Relaxed structures from a DFT study of CH3CCHCCH adsorbed on Ni/Si-terminated NiSi(111)

They can include metastable forms and reference structures, such as a clean host or a free molecule. Learned potentials proposed many of the starting structures, and made any amorphous part.

A slab (C5H5Ni42Si48), relaxed in rev-vdW-DF2 with the first 51 atoms held:
100
Lattice="12.2077 0 0 -3.6401 9.4845 0 0 0 25" pbc="T T F"
Si 10.925 0.632 6
Si 5.643 3.794 6
Si 0.36 6.955 6
Ni 10.224 2.833 6.214
Ni 4.942 5.995 6.214
Ni -0.341 9.156 6.214
Si 5.426 0.475 6.349
Si 0.144 3.637 6.349
Si 7.069 6.798 6.349
Si 1.746 1.488 6.425
Si 8.671 4.65 6.425
Si 3.389 7.811 6.425
Ni 3.874 2.291 6.56
Ni -1.409 5.453 6.56
Ni 5.516 8.614 6.56
Si 8.455 1.331 6.774
Si 3.172 4.492 6.774
Si -2.11 7.654 6.774
Ni 6.365 2.25 7.511
Ni 1.083 5.412 7.511
Ni 8.008 8.573 7.511
Ni -0.119 1.743 7.78
Ni 6.806 4.905 7.78
Ni 1.523 8.066 7.78
Si 9.998 2.662 8.517
Si 4.716 5.824 8.517
Si -0.567 8.985 8.517
Ni 2.372 1.702 8.731
Ni 9.297 4.863 8.731
Ni 4.015 8.025 8.731
Si 6.102 0.357 8.942
Si 4.499 2.505 8.866
Si 0.82 3.518 8.942
Si -0.783 5.667 8.866
Si 7.745 6.68 8.942
Si 6.142 8.828 8.866
Ni 8.229 1.16 9.077
Ni 2.947 4.321 9.077
Ni -2.336 7.483 9.077
Si 0.603 0.2 9.291
Si 7.528 3.361 9.291
Si 2.246 6.522 9.291
Ni 10.721 1.119 10.028
Ni 5.438 4.28 10.028
Ni 0.156 7.441 10.028
Ni 4.236 0.612 10.296
Ni -1.046 3.773 10.296
Ni 5.879 6.934 10.296
Si 2.147 1.531 11.033
Si 9.072 4.692 11.033
Si 3.789 7.854 11.033
Ni 6.741 0.566 11.205
Ni 1.44 3.704 11.222
Ni 8.345 6.88 11.31
Si 8.864 1.357 11.389
Si 3.576 4.483 11.423
Si -1.719 7.668 11.429
Si 5.162 2.358 11.502
Si -0.098 5.529 11.466
Si 6.83 8.691 11.534
Ni 0.382 0.004 11.63
Ni 7.295 3.175 11.589
Ni 2.031 6.335 11.584
Si 6.587 5.362 11.735
Si -0.341 2.236 11.791
Si 1.358 8.56 11.779
Ni 9.761 3.147 12.529
Ni -0.775 9.461 12.52
Ni 4.446 6.277 12.562
Ni -1.983 5.762 12.811
Ni 4.933 8.967 12.815
Ni 3.259 2.6 12.87
Si 6.553 0.308 13.605
Si 1.237 3.49 13.613
Ni 5.696 2.53 13.735
Ni 0.436 5.696 13.712
Si 8.254 6.358 13.817
Si 1.032 0.397 13.918
Ni 6.392 4.998 13.922
Ni 7.275 8.946 13.883
Si 9.446 1.325 14.004
Ni -0.561 1.981 13.999
Si 7.831 3.213 13.955
Si 2.564 6.356 13.982
Si -0.983 7.52 13.981
Ni 1.176 8.196 13.965
Si 4.172 4.384 14.051
Si 5.76 7.192 14.146
Si 4.196 0.892 14.266
Si -1.147 4.153 14.283
C 8.563 7.78 15.042
C -2.277 8.34 15.109
C 6.184 8.02 15.77
C 7.553 8.258 15.947
H -1.904 8.625 16.106
H 4.298 8.993 16.184
C 5.173 8.587 16.717
H 7.868 8.909 16.776
H 4.791 7.781 17.367
H 5.599 9.375 17.357

A slab (C5H5Ni42Si48), relaxed in rev-vdW-DF2 with the first 51 atoms held:
100
Lattice="12.2077 0 0 -3.6401 9.4845 0 0 0 25" pbc="T T F"
Si 10.925 0.632 6
Si 5.643 3.794 6
Si 0.36 6.955 6
Ni 10.224 2.833 6.214
Ni 4.942 5.995 6.214
Ni -0.341 9.156 6.214
Si 5.426 0.475 6.349
Si 0.144 3.637 6.349
Si 7.069 6.798 6.349
Si 1.746 1.488 6.425
Si 8.671 4.65 6.425
Si 3.389 7.811 6.425
Ni 3.874 2.291 6.56
Ni -1.409 5.453 6.56
Ni 5.516 8.614 6.56
Si 8.455 1.331 6.774
Si 3.172 4.492 6.774
Si -2.11 7.654 6.774
Ni 6.365 2.25 7.511
Ni 1.083 5.412 7.511
Ni 8.008 8.573 7.511
Ni -0.119 1.743 7.78
Ni 6.806 4.905 7.78
Ni 1.523 8.066 7.78
Si 9.998 2.662 8.517
Si 4.716 5.824 8.517
Si -0.567 8.985 8.517
Ni 2.372 1.702 8.731
Ni 9.297 4.863 8.731
Ni 4.015 8.025 8.731
Si 6.102 0.357 8.942
Si 4.499 2.505 8.866
Si 0.82 3.518 8.942
Si -0.783 5.667 8.866
Si 7.745 6.68 8.942
Si 6.142 8.828 8.866
Ni 8.229 1.16 9.077
Ni 2.947 4.321 9.077
Ni -2.336 7.483 9.077
Si 0.603 0.2 9.291
Si 7.528 3.361 9.291
Si 2.246 6.522 9.291
Ni 10.721 1.119 10.028
Ni 5.438 4.28 10.028
Ni 0.156 7.441 10.028
Ni 4.236 0.612 10.296
Ni -1.046 3.773 10.296
Ni 5.879 6.934 10.296
Si 2.147 1.531 11.033
Si 9.072 4.692 11.033
Si 3.789 7.854 11.033
Ni 6.716 0.535 11.237
Ni 8.371 6.9 11.246
Ni 1.402 3.724 11.34
Si 8.855 1.318 11.416
Si 3.553 4.49 11.421
Si -1.702 7.659 11.416
Si 5.176 2.364 11.463
Si -0.112 5.531 11.509
Si 6.806 8.689 11.496
Ni 0.371 0 11.599
Ni 7.308 3.161 11.576
Ni 2.026 6.311 11.565
Si 6.664 5.388 11.726
Si -0.332 2.204 11.796
Si 1.29 8.546 11.786
Ni 9.768 3.11 12.51
Ni 4.546 6.286 12.489
Ni -0.829 9.444 12.553
Ni 3.286 2.595 12.816
Ni -2.001 5.775 12.858
Ni 4.909 8.915 12.867
Si 6.517 0.264 13.633
Ni 5.732 2.486 13.706
Si 8.155 6.595 13.66
Ni 0.468 5.681 13.783
Si 2.626 6.705 13.782
Ni 7.301 8.79 13.764
Si 4.327 4.35 13.905
Ni 6.513 4.946 13.871
Si 9.509 1.217 14.045
Ni -0.483 1.841 14.01
Si 7.879 3.101 13.95
Si 1.396 3.259 13.992
Ni 1.054 8.27 13.989
Si -2.759 9.452 13.968
Si -1.091 4.034 14.125
Si -1.091 7.539 14.055
Si 4.137 0.969 14.241
Si 5.71 7.156 14.298
C 1.785 4.708 15.146
C 3.145 5.305 15.068
C 4.946 6.839 16.007
H 1.236 4.83 16.093
C 3.838 6.045 16.154
H 5.592 8.61 17.073
H 3.402 5.946 17.16
C 5.579 7.513 17.195
H 6.631 7.205 17.314
H 5.044 7.274 18.126

A slab (C5H5Ni42Si48), relaxed in rev-vdW-DF2 with the first 51 atoms held:
100
Lattice="12.2077 0 0 -3.6401 9.4845 0 0 0 25" pbc="T T F"
Si 10.925 0.632 6
Si 5.643 3.794 6
Si 0.36 6.955 6
Ni 10.224 2.833 6.214
Ni 4.942 5.995 6.214
Ni -0.341 9.156 6.214
Si 5.426 0.475 6.349
Si 0.144 3.637 6.349
Si 7.069 6.798 6.349
Si 1.746 1.488 6.425
Si 8.671 4.65 6.425
Si 3.389 7.811 6.425
Ni 3.874 2.291 6.56
Ni -1.409 5.453 6.56
Ni 5.516 8.614 6.56
Si 8.455 1.331 6.774
Si 3.172 4.492 6.774
Si -2.11 7.654 6.774
Ni 6.365 2.25 7.511
Ni 1.083 5.412 7.511
Ni 8.008 8.573 7.511
Ni -0.119 1.743 7.78
Ni 6.806 4.905 7.78
Ni 1.523 8.066 7.78
Si 9.998 2.662 8.517
Si 4.716 5.824 8.517
Si -0.567 8.985 8.517
Ni 2.372 1.702 8.731
Ni 9.297 4.863 8.731
Ni 4.015 8.025 8.731
Si 6.102 0.357 8.942
Si 4.499 2.505 8.866
Si 0.82 3.518 8.942
Si -0.783 5.667 8.866
Si 7.745 6.68 8.942
Si 6.142 8.828 8.866
Ni 8.229 1.16 9.077
Ni 2.947 4.321 9.077
Ni -2.336 7.483 9.077
Si 0.603 0.2 9.291
Si 7.528 3.361 9.291
Si 2.246 6.522 9.291
Ni 10.721 1.119 10.028
Ni 5.438 4.28 10.028
Ni 0.156 7.441 10.028
Ni 4.236 0.612 10.296
Ni -1.046 3.773 10.296
Ni 5.879 6.934 10.296
Si 2.147 1.531 11.033
Si 9.072 4.692 11.033
Si 3.789 7.854 11.033
Ni 6.702 0.553 11.244
Ni 1.433 3.725 11.249
Ni 8.326 6.88 11.31
Si 8.829 1.319 11.382
Si 3.579 4.515 11.41
Si -1.706 7.71 11.375
Si 6.806 8.714 11.439
Si 5.179 2.369 11.507
Si -0.087 5.541 11.463
Ni 0.382 0.007 11.554
Ni 7.314 3.197 11.611
Ni 2.026 6.328 11.585
Si -0.301 2.224 11.802
Si 1.299 8.542 11.805
Si 6.565 5.389 11.874
Ni 9.773 3.083 12.43
Ni 4.446 6.306 12.617
Ni -0.824 9.479 12.602
Ni -1.99 5.801 12.674
Ni 3.277 2.6 12.849
Ni 4.905 8.948 12.826
Si 6.519 0.235 13.632
Si 1.196 3.474 13.643
Ni 7.404 8.908 13.662
Ni 5.763 2.516 13.751
Ni 0.287 5.625 13.779
Si 8.431 6.836 13.809
Si 0.916 0.278 13.882
Si 9.49 1.206 14.003
Ni -0.599 2.005 14.015
Si 4.123 4.362 13.998
Si 2.442 6.309 13.953
Si -1.136 7.532 13.972
Ni 1.074 8.178 13.997
Si 7.961 3.081 14.063
Ni 6.271 5.061 14.129
Si 5.846 7.38 14.17
Si 4.205 0.932 14.274
Si -1.573 4.169 14.278
C 8.104 5.507 15.127
C 8.976 4.307 15.282
C 5.88 6.471 15.807
C 6.997 5.645 16.039
H 8.954 3.89 16.304
H 3.776 6.619 16.324
C 4.762 6.513 16.806
H 6.978 4.993 16.925
H 4.743 5.615 17.446
H 4.885 7.399 17.453
